Relaxed point defects in LiNa3Cd4Al4P8 (P1)

Each is one defect in a periodic cell, named by the atoms that it adds and removes. Nearby atoms may have rearranged, and its site needn't be the most stable one. Unless it was free, the lattice is the bulk crystal's, which may come from another functional.

One Cd vacancy (Al12Cd11Li3Na9P24), relaxed in r2SCAN:
59
Lattice="-7.1833 -0.0663 7.1065 0.0674 -8.2253 -7.0741 7.1077 -24.744 -6.9509" pbc="T T T"
Al 4.117 -27.792 -9.498
Cd 4.118 -23.835 -9.143
P 3.11 -29.854 -8.957
P 3.06 -21.504 -8.959
P 2.837 -17.694 -8.838
P 2.794 -25.965 -8.679
Na 1.914 -15.482 -7.11
Na 1.775 -23.753 -6.897
Na 5.409 -21.513 -6.925
Na 1.776 -19.626 -6.909
Na 1.704 -27.895 -6.789
Li 4.184 -25.848 -6.268
P 4.303 -23.54 -5.233
P 0.861 -13.63 -5.198
Cd -0.523 -11.464 -5.087
P 0.562 -9.165 -5.129
P 0.784 -21.845 -5.048
P 0.55 -17.44 -4.979
P 4.148 -19.628 -4.897
Cd -0.56 -19.711 -4.609
Al -0.529 -7.128 -4.535
Cd 3.045 -17.35 -4.437
Cd -0.448 -27.909 -4.305
P 1.042 -25.746 -4.346
Al 3.083 -21.718 -4.336
Al -0.497 -15.404 -4.341
Al 3.103 -13.566 -4.311
Al -0.391 -23.707 -4.056
Al -3.018 -11.286 -2.897
Cd -3.022 -7.477 -2.763
Al 0.524 -9.34 -2.699
Al -3.029 -19.586 -2.549
Al 0.499 -17.552 -2.495
Cd 0.476 -13.082 -2.463
Cd 0.597 -5.041 -2.42
Cd 0.55 -21.387 -2.268
Cd -2.964 -15.677 -2.338
Al 0.114 -25.84 -2.042
P -3.989 -13.303 -2.008
P -0.537 -7.33 -2.011
P -0.467 -15.483 -1.908
P -0.906 -11.011 -1.768
P -0.596 -23.685 -1.638
P -0.834 -19.32 -1.603
P -0.827 -2.996 -1.557
Na -5.22 -7.196 -0.075
Na -1.816 -5.342 -0.095
Na -1.753 -13.438 0.012
Na -5.213 -11.481 -0.005
Li -1.218 -9.007 0.013
Li -2.385 -17.85 0.134
P -2.784 -7.203 1.831
P -6.352 -5.353 1.887
P -3.09 -3.325 1.85
P -2.661 -15.46 1.995
P -3.112 -11.588 2.087
Cd -4.12 -9.264 2.434
Al -4.065 -5.326 2.609
P -4.705 -1.207 4.445
